Relaxed structures: Fm-3m Pt(100) on Pm-3m TbMg(100)

9 cells of Pt(100) on 5 of TbMg(100), with [01-1] along [012]; the film is strained by +1.5% and +1.5% in the plane and −2.4% along its normal. The learned potential PET-MAD placed the film on the substrate, for up to three pairs of terminations. DFT then relaxed up to 6 Å on each side of the interface, with the rest of the substrate held and the rest of the film rigid, and the same atoms of each slab alone.

The interface (Mg20Pt54Tb20), relaxed in r2SCAN+rVV10:
94
Lattice="3.7885 7.577 0 -7.577 3.7885 0 0 0 38.4" pbc="T T F"
Mg -1.895 1.894 6.592
Mg -5.683 5.682 6.592
Mg -1.895 5.682 6.592
Mg 1.894 5.682 6.592
Mg -1.895 9.471 6.592
Tb -3.791 3.788 8.546
Tb -0.002 3.788 8.546
Tb -3.791 7.577 8.546
Tb -0.002 7.577 8.546
Tb 3.786 7.577 8.546
Mg -1.893 1.894 10.462
Mg -5.681 5.682 10.462
Mg -1.893 5.682 10.462
Mg 1.896 5.682 10.462
Mg -1.893 9.471 10.462
Tb 0 0 12.343
Tb -3.788 3.789 12.343
Tb 0 3.788 12.343
Tb -3.788 7.577 12.343
Tb 0 7.577 12.343
Mg -1.894 1.894 14.237
Mg -5.683 5.683 14.237
Mg -1.894 5.683 14.237
Mg 1.894 5.683 14.237
Mg -1.894 9.471 14.237
Tb -7.571 3.792 15.935
Tb -3.811 3.75 16.039
Tb 0.083 3.819 16.085
Tb -3.791 7.549 16.106
Tb -0.064 7.593 16.132
Mg -1.811 1.887 17.787
Mg -1.917 5.565 17.916
Mg 2.035 5.81 17.941
Mg -5.723 5.533 17.963
Mg -2.071 9.605 18.059
Tb -0.245 0.37 20.198
Tb -3.324 3.362 20.232
Tb 0.373 4.119 20.17
Tb -3.939 7.045 20.239
Tb -0.358 7.659 20.173
Pt -6.185 5.926 21.857
Pt 1.427 8.558 22.041
Pt -4.973 8.666 22.099
Pt -1.195 9.796 22.054
Pt -1.202 3.413 22.182
Pt 0.155 5.989 22.242
Pt -3.646 4.943 22.291
Pt -2.254 7.301 22.28
Pt -3.598 11.002 22.585
Pt 0.784 4.071 24.146
Pt -0.493 1.645 24.202
Pt -3.052 2.85 24.17
Pt -5.469 4.196 24.217
Pt -1.726 5.372 24.195
Pt -4.345 6.743 24.188
Pt -0.421 7.97 24.221
Pt 1.985 6.638 24.254
Pt -2.957 9.091 24.275
Pt -1.121 3.503 26.103
Pt -3.627 4.785 26.107
Pt -6.17 6.03 26.134
Pt 0.141 6.014 26.119
Pt -2.357 7.266 26.131
Pt -4.909 8.561 26.141
Pt 1.432 8.562 26.14
Pt -1.104 9.834 26.142
Pt -3.626 11.077 26.102
Pt -0.476 1.609 28.006
Pt -3.002 2.872 28.006
Pt -5.527 4.135 28.006
Pt 0.787 4.135 28.006
Pt -1.739 5.397 28.006
Pt -4.264 6.66 28.006
Pt 2.05 6.66 28.006
Pt -0.476 7.923 28.006
Pt -3.002 9.186 28.006
Pt -1.105 3.504 29.919
Pt -3.631 4.767 29.919
Pt -6.157 6.029 29.919
Pt 0.157 6.029 29.919
Pt -2.368 7.292 29.919
Pt -4.894 8.555 29.919
Pt 1.42 8.555 29.919
Pt -1.105 9.818 29.919
Pt -3.631 11.081 29.919
Pt -0.473 1.611 31.785
Pt -2.999 2.874 31.785
Pt -5.525 4.137 31.785
Pt 0.79 4.137 31.785
Pt -1.736 5.4 31.785
Pt -4.262 6.663 31.785
Pt 2.052 6.663 31.785
Pt -0.473 7.926 31.785
Pt -2.999 9.188 31.785

The strained slab of Fm-3m Pt(100) alone (Pt54), relaxed in r2SCAN+rVV10:
54
Lattice="3.7885 7.577 0 -7.577 3.7885 0 0 0 23.04" pbc="T T F"
Pt -1.104 3.487 6.801
Pt -3.629 4.75 6.801
Pt -6.155 6.013 6.801
Pt 0.159 6.013 6.801
Pt -2.367 7.276 6.801
Pt -4.893 8.539 6.801
Pt 1.422 8.538 6.801
Pt -1.104 9.801 6.801
Pt -3.63 11.064 6.801
Pt -0.473 1.593 8.679
Pt -2.998 2.856 8.679
Pt -5.524 4.119 8.679
Pt 0.79 4.119 8.679
Pt -1.735 5.381 8.679
Pt -4.261 6.644 8.679
Pt 2.053 6.644 8.679
Pt -0.473 7.907 8.679
Pt -2.998 9.17 8.679
Pt -1.105 3.486 10.581
Pt -3.631 4.749 10.581
Pt -6.156 6.012 10.581
Pt 0.158 6.012 10.581
Pt -2.368 7.275 10.581
Pt -4.894 8.537 10.581
Pt 1.421 8.538 10.581
Pt -1.105 9.8 10.581
Pt -3.631 11.063 10.581
Pt -0.474 1.592 12.475
Pt -3 2.854 12.475
Pt -5.525 4.117 12.475
Pt 0.789 4.117 12.475
Pt -1.737 5.38 12.475
Pt -4.263 6.643 12.475
Pt 2.052 6.643 12.475
Pt -0.474 7.906 12.475
Pt -3 9.169 12.475
Pt -1.104 3.487 14.388
Pt -3.629 4.749 14.388
Pt -6.155 6.012 14.388
Pt 0.159 6.012 14.388
Pt -2.366 7.275 14.388
Pt -4.892 8.538 14.388
Pt 1.422 8.538 14.388
Pt -1.104 9.801 14.388
Pt -3.629 11.064 14.388
Pt -0.471 1.594 16.254
Pt -2.997 2.857 16.254
Pt -5.523 4.12 16.254
Pt 0.791 4.12 16.254
Pt -1.734 5.383 16.254
Pt -4.26 6.645 16.254
Pt 2.054 6.645 16.254
Pt -0.472 7.908 16.254
Pt -2.997 9.171 16.254

The interface (Mg20Pt54Tb20), relaxed in r2SCAN+rVV10:
94
Lattice="3.7885 7.577 0 -7.577 3.7885 0 0 0 38.4" pbc="T T F"
Tb -0.003 0.002 7.192
Tb -3.791 3.79 7.192
Tb -0.003 3.79 7.192
Tb -3.791 7.579 7.192
Tb -0.003 7.579 7.192
Mg -1.895 1.897 9.032
Mg -5.683 5.685 9.032
Mg -1.895 5.685 9.032
Mg 1.894 5.685 9.032
Mg -1.895 9.474 9.032
Tb -0.004 0.003 10.934
Tb -3.792 3.791 10.934
Tb -0.004 3.791 10.934
Tb -3.792 7.58 10.934
Tb -0.004 7.58 10.934
Mg -1.894 1.894 12.835
Mg -5.683 5.683 12.835
Mg -1.894 5.683 12.835
Mg 1.894 5.683 12.835
Mg -1.894 9.471 12.835
Tb 0 0 14.73
Tb -3.788 3.789 14.73
Tb 0 3.788 14.73
Tb -3.788 7.577 14.73
Tb 0 7.577 14.73
Mg -1.779 2.015 16.703
Mg -2.022 5.559 16.703
Mg 2.022 5.564 16.711
Mg -2.012 9.594 16.694
Mg -5.676 5.667 16.925
Tb -0.01 7.574 17.623
Tb -0.372 3.328 19.238
Tb -3.381 4.208 19.229
Tb -4.203 7.93 19.213
Tb -3.323 10.94 19.253
Mg 0.919 5.829 19.912
Mg -1.705 6.662 19.933
Mg 1.748 8.444 19.918
Mg -0.864 9.282 19.939
Mg -5.665 5.659 20.171
Pt -2.676 8.702 21.548
Pt -0.102 1.378 21.557
Pt -2.614 2.667 21.551
Pt -5.166 3.648 21.562
Pt 1.427 3.889 21.552
Pt -1.125 4.863 21.554
Pt -3.65 6.151 21.557
Pt 2.706 6.403 21.557
Pt 0.027 7.547 21.679
Pt -5.662 5.66 23.544
Pt -0.61 3.131 23.622
Pt -3.133 4.396 23.62
Pt 0.664 5.647 23.604
Pt -1.883 6.91 23.6
Pt -4.399 8.184 23.621
Pt 1.925 8.197 23.604
Pt -0.623 9.454 23.6
Pt -3.135 10.708 23.621
Pt 0.033 1.242 25.513
Pt -2.51 2.492 25.523
Pt -5.034 3.774 25.511
Pt 1.289 3.752 25.513
Pt -1.238 5.035 25.524
Pt -3.778 6.285 25.512
Pt 2.538 6.294 25.523
Pt 0.02 7.552 25.513
Pt -2.495 8.81 25.524
Pt -0.61 3.132 27.4
Pt -3.136 4.395 27.4
Pt -5.661 5.657 27.4
Pt 0.653 5.657 27.4
Pt -1.873 6.92 27.4
Pt -4.399 8.183 27.4
Pt 1.916 8.183 27.4
Pt -0.61 9.446 27.4
Pt -3.136 10.709 27.4
Pt 0.023 1.238 29.313
Pt -2.502 2.501 29.313
Pt -5.028 3.764 29.313
Pt 1.286 3.764 29.313
Pt -1.24 5.027 29.313
Pt -3.765 6.29 29.313
Pt 2.549 6.29 29.313
Pt 0.023 7.552 29.313
Pt -2.502 8.815 29.313
Pt -0.608 3.134 31.179
Pt -3.133 4.397 31.179
Pt -5.659 5.66 31.179
Pt 0.655 5.66 31.179
Pt -1.87 6.923 31.179
Pt -4.396 8.186 31.179
Pt 1.918 8.186 31.179
Pt -0.608 9.448 31.179
Pt -3.133 10.711 31.179
